Relaxed surfaces of Ti2VGa (F-43m)

Miller indices refer to the conventional cell with roughly a = 6.3 Å. A slab's termination, or an adsorbate's site, needn't be the most stable one. Unless it was free, the lattice is the bulk crystal's, which may come from another functional.

A (110) slab (5 Ga, 10 Ti and 5 V atoms, net moment 5.4 μB), relaxed in r2SCAN:
20
Lattice="4.4853 0 0 0 6.3431 0 0 0 23.6706" pbc="T T F"
V 0 3.191 7.346
Ti 0 6.295 7.332
Ti 2.243 1.723 7.537
Ga 2.243 4.63 7.524
V 2.243 0.01 9.501
Ti 0 4.796 9.5
Ga 0 1.58 9.582
Ti 2.243 3.159 9.807
Ti 2.243 1.435 11.835
V 0 3.197 11.835
Ga 2.243 4.89 11.835
Ti 0 6.311 11.835
Ti 2.243 3.159 13.863
Ga 0 1.58 14.089
V 2.243 0.01 14.169
Ti 0 4.796 14.17
Ti 2.243 1.723 16.133
Ga 2.243 4.63 16.146
V 0 3.191 16.324
Ti 0 6.295 16.339

A (100) slab (4 Ga, 8 Ti and 4 V atoms, net moment 5.8 μB), relaxed in r2SCAN with the first 8 atoms held:
16
Lattice="4.4853 0 0 0 4.4853 0 0 0 25.8005" pbc="T T F"
Ti 2.243 0 10.522
Ga 0 2.243 10.522
Ti 0 0 12.107
V 2.243 2.243 12.107
Ga 2.243 0 13.693
Ti 0 2.243 13.693
V 0 0 15.279
Ti 2.243 2.243 15.279
Ti 0 2.243 7.359
Ga 2.243 0 7.469
V 0 0 8.832
Ti 2.243 2.243 8.957
Ti 2.243 0 16.846
Ga 0 2.243 16.84
Ti 0 0 18.42
V 2.243 2.243 18.447

A (111) slab (3 Ga, 6 Ti and 3 V atoms, net moment 5.4 μB), relaxed in r2SCAN with the first 4 atoms held:
12
Lattice="4.4853 0 0 -2.2426 3.8844 0 0 0 24.7711" pbc="T T F"
Ti 0 2.59 11.012
Ga 2.243 1.295 11.928
V 0 0 12.843
Ti 0 2.59 13.759
Ti 0 0 7.565
Ga 0 2.59 8.357
V 2.243 1.295 8.959
Ti 0 0 10.04
Ti 2.243 1.295 14.671
Ga 0 0 15.674
V 0 2.59 16.425
Ti 2.243 1.295 17.291

A (210) slab (16 Ga, 32 Ti and 16 V atoms, net moment 25.4 μB), relaxed in r2SCAN with the first 20 atoms held:
64
Lattice="6.3431 0 0 0 14.1837 0 0 0 26.047" pbc="T T F"
Ga 1.586 3.546 11.605
Ti 4.757 3.546 11.605
Ti 1.586 10.638 11.605
Ga 4.757 10.638 11.605
Ti 0 1.418 12.314
V 3.172 1.418 12.314
V 0 8.51 12.314
Ti 3.172 8.51 12.314
Ti 1.586 6.383 13.023
Ga 4.757 6.383 13.023
Ga 1.586 13.475 13.023
Ti 4.757 13.475 13.023
V 0 4.255 13.733
Ti 3.172 4.255 13.733
Ti 0 11.347 13.733
V 3.172 11.347 13.733
Ti 1.586 2.128 14.442
Ga 4.757 2.128 14.442
Ga 1.586 9.219 14.442
Ti 4.757 9.219 14.442
Ga 1.465 1.988 7.548
Ti 4.838 2.185 7.562
Ti 1.155 4.727 8.086
V 3.15 0.083 8.152
V 0.022 7.236 8.231
Ti 0.021 14.041 8.266
Ti 2.904 6.962 8.431
Ga 4.795 4.991 8.715
Ti 4.514 11.955 8.664
Ga 1.744 12.022 8.847
Ti 3.013 3.11 9.447
V 3.198 9.736 9.398
Ti 0.03 9.991 9.433
V 6.304 2.898 9.478
Ti 1.642 0.765 10.239
Ga 4.687 0.899 10.191
Ti 4.907 7.71 10.317
Ga 1.495 7.943 10.372
Ti 0.319 5.585 10.577
V 3.116 5.678 10.772
V 6.28 12.764 10.774
Ti 3.292 12.815 10.883
Ti 0.12 7.042 15.164
V 3.109 7.093 15.273
V 6.288 14.18 15.275
Ti 3.491 0.088 15.47
Ga 4.667 11.914 15.675
Ti 1.735 12.148 15.73
Ti 4.813 4.908 15.808
Ga 1.515 4.774 15.856
Ti 6.184 2.563 16.6
V 3.132 2.775 16.569
Ti 3.202 9.866 16.614
V 0.026 10.121 16.649
Ga 4.915 7.835 17.2
Ga 1.624 0.683 17.332
Ti 1.343 7.902 17.383
Ti 6.076 12.896 17.616
Ti 3.192 5.816 17.781
V 3.193 12.621 17.816
V 6.321 5.591 17.895
Ti 4.326 0.946 17.961
Ti 1.666 3.489 18.485
Ga 4.637 3.686 18.499

A (310) slab (11 Ga, 22 Ti and 11 V atoms, net moment 17.4 μB), relaxed in r2SCAN with the first 12 atoms held:
44
Lattice="6.3431 0 0 0 10.0294 0 0 0 24.7294" pbc="T T F"
Ti 0 2.006 11.362
V 3.172 2.006 11.362
Ti 1.586 7.021 11.362
Ga 4.757 7.021 11.362
Ga 1.586 0 12.365
Ti 4.757 0 12.365
V 0 5.015 12.365
Ti 3.172 5.015 12.365
Ti 1.586 3.009 13.368
Ga 4.757 3.009 13.368
Ti 0 8.024 13.368
V 3.172 8.024 13.368
V 3.214 0.119 7.507
Ti 1.466 5.139 7.52
Ga 4.785 4.905 7.554
Ti 4.399 7.694 7.745
Ti 6.112 9.962 7.727
V 0.017 2.877 8.254
Ti 3.128 2.954 8.304
Ga 1.639 8.02 8.296
V 3.139 6.007 9.3
Ti 6.203 6.273 9.329
Ti 1.69 0.871 9.504
Ga 4.698 1.154 9.519
Ti 3.474 8.895 10.092
V 6.278 8.981 10.233
Ti 4.737 3.984 10.31
Ga 1.514 4.07 10.303
Ga 1.514 5.959 14.426
Ti 4.737 6.046 14.419
V 6.278 1.048 14.496
Ti 3.474 1.134 14.637
Ga 4.698 8.875 15.21
Ti 1.69 9.158 15.225
Ti 6.203 3.757 15.4
V 3.139 4.022 15.43
Ga 1.639 2.009 16.433
Ti 3.128 7.076 16.426
V 0.017 7.152 16.475
Ti 6.112 0.067 17.003
Ti 4.399 2.335 16.985
Ti 1.466 4.89 17.209
Ga 4.785 5.125 17.176
V 3.214 9.91 17.222

A (331) slab (7 Ga, 14 Ti and 7 V atoms, net moment 11.5 μB), relaxed in r2SCAN with the first 12 atoms held:
28
Lattice="4.4853 0 0 2.2426 9.7754 0 0 0 24.5227" pbc="T T F"
Ti 4.485 7.203 10.26
Ga 2.243 5.659 10.624
V 4.485 4.116 10.988
Ti 2.243 2.572 11.352
Ti 4.485 1.029 11.716
Ga 4.485 9.261 12.079
V 2.243 7.717 12.443
Ti 4.485 6.174 12.807
Ti 2.243 4.63 13.171
Ga 4.485 3.087 13.535
V 2.243 1.543 13.898
Ti 0 0 14.262
Ti 4.485 0.016 7.622
Ga 4.485 8.179 7.803
V 2.243 6.728 8.085
Ti 4.485 5.206 8.557
Ti 2.243 3.511 8.794
Ga 4.485 2.118 9.246
V 2.243 0.542 9.388
Ti 2.243 8.715 9.905
Ti 4.485 8.16 14.588
Ga 2.243 6.638 15.088
V 4.485 5.117 15.263
Ti 2.243 3.679 15.681
Ti 4.485 2.006 16.037
Ga 2.243 0.443 16.301
V 2.243 8.826 16.67
Ti 4.485 7.171 16.983
